Relaxed point defects in BeSiAs2 (Pna21)

Each is one defect in a periodic cell, named by the atoms that it adds and removes. Nearby atoms may have rearranged, and its site needn't be the most stable one. Unless it was free, the lattice is the bulk crystal's, which may come from another functional.

One interstitial H atom (As32Be16HSi16, charge +1), loosely relaxed in r2SCAN:
65
Lattice="-6.4918 -7.5183 6.2089 6.4918 -7.5183 6.2089 -6.4918 7.5183 6.2089" pbc="T T T"
Si -0.531 -0.957 3.118
As -0.501 -4.627 5.379
As -3.756 0.883 5.379
As -3.797 -2.747 5.486
As -0.55 -1.005 5.488
Be -5.942 -2.849 6.141
Si -5.95 -6.571 6.211
Si 0.544 -6.56 6.226
Si -2.7 -4.695 6.212
Si 3.778 -4.699 6.204
Be 0.568 -2.82 6.215
Be -2.676 -0.923 6.208
Si -5.954 0.958 6.208
Si -2.729 2.819 6.23
Be -5.928 4.703 6.21
As -5.844 -2.636 8.432
As -2.73 -8.378 8.486
As 3.764 -8.38 8.483
As 0.525 -2.868 8.482
As -2.684 -0.826 8.476
As -5.97 4.649 8.474
As -5.907 -6.544 8.582
As 0.557 -6.507 8.593
As 3.75 -4.751 8.571
As -2.674 -4.747 8.584
As -5.912 1.07 8.582
As -2.68 2.777 8.595
Si -3.777 -10.314 9.324
Si 2.717 -10.317 9.317
Si -0.532 -8.455 9.32
Be -3.785 -6.563 9.329
Be 2.675 -6.587 9.323
Be -0.544 -4.681 9.319
Si -3.652 -2.761 9.35
Si -0.495 -0.924 9.327
Be -3.79 0.96 9.325
Be -7.042 2.865 9.321
Be -7.222 -4.983 9.398
Si -7.054 -0.809 9.356
H -6.399 -3.606 9.461
As -0.515 -12.164 11.584
As -3.745 -6.632 11.587
As -7.011 -4.659 11.616
As -0.505 -4.625 11.582
As -10.242 0.888 11.588
As -3.754 0.882 11.585
As -3.801 -10.266 11.694
As -0.559 -8.516 11.696
As -10.29 -2.743 11.705
As -3.794 -2.744 11.705
As -7.051 -0.988 11.707
As -0.553 -0.996 11.694
Be -2.683 -8.448 12.418
Si -5.934 -6.592 12.441
Si -2.698 -4.698 12.432
Be -5.928 -2.817 12.406
Be -9.18 -0.92 12.431
Be -2.678 -0.917 12.428
As -2.736 -8.377 14.684
As -5.975 -2.869 14.682
As -5.908 -6.495 14.806
As -2.672 -4.741 14.801
Si -3.777 -10.308 15.549
Be -3.788 -6.556 15.531
Be -7.039 -4.679 15.518

One interstitial H atom (As32Be16HSi16, charge -1), loosely relaxed in r2SCAN:
65
Lattice="-6.4918 -7.5183 6.2089 6.4918 -7.5183 6.2089 -6.4918 7.5183 6.2089" pbc="T T T"
Si -0.544 -0.993 3.138
As -0.496 -4.636 5.382
As -3.75 0.853 5.371
As -3.808 -2.79 5.474
As -0.572 -1.027 5.506
Si 0.544 -6.583 6.204
Si -2.716 -4.755 6.21
Si 3.773 -4.715 6.201
Be -5.95 -2.824 6.188
Be 0.561 -2.829 6.224
Be -2.695 -0.967 6.223
Si -5.951 0.963 6.206
Si -2.712 2.794 6.207
Be -5.954 4.754 6.199
Si -5.732 -6.233 6.361
H -5.009 -5.002 6.97
As -2.734 -8.416 8.472
As 3.763 -8.427 8.474
As -5.981 -2.916 8.456
As 0.516 -2.879 8.492
As -2.725 -0.906 8.493
As -5.984 4.607 8.472
As 0.565 -6.534 8.579
As -2.656 -4.801 8.586
As 3.809 -4.789 8.577
As -5.931 0.977 8.583
As -2.696 2.735 8.575
As -5.947 -6.567 8.666
Si -3.788 -10.351 9.316
Si 2.711 -10.356 9.316
Si -0.532 -8.477 9.31
Be -3.803 -6.602 9.335
Be 2.694 -6.613 9.306
Be -7.042 -4.723 9.329
Be -0.537 -4.702 9.316
Si -3.774 -2.855 9.302
Si -7.019 -0.978 9.314
Be -3.802 0.908 9.312
Be -7.035 2.8 9.325
Si -0.532 -0.956 9.39
As -0.567 -12.101 11.528
As -10.174 0.816 11.532
As -3.743 -6.658 11.596
As -6.998 -4.643 11.592
As -0.495 -4.61 11.582
As -3.75 0.852 11.583
As -3.816 -10.281 11.689
As -0.55 -8.498 11.683
As -10.3 -2.781 11.689
As -3.783 -2.769 11.679
As -7.027 -1.023 11.688
As -0.473 -0.867 11.736
Be -2.677 -8.476 12.41
Si -5.953 -6.591 12.427
Si -2.695 -4.715 12.419
Be -5.904 -2.838 12.415
Be -9.155 -0.976 12.407
Be -2.622 -0.949 12.402
As -2.725 -8.428 14.671
As -5.979 -2.901 14.678
As -5.932 -6.54 14.795
As -2.674 -4.78 14.789
Si -3.774 -10.358 15.524
Be -3.788 -6.611 15.496
Be -7.061 -4.713 15.496
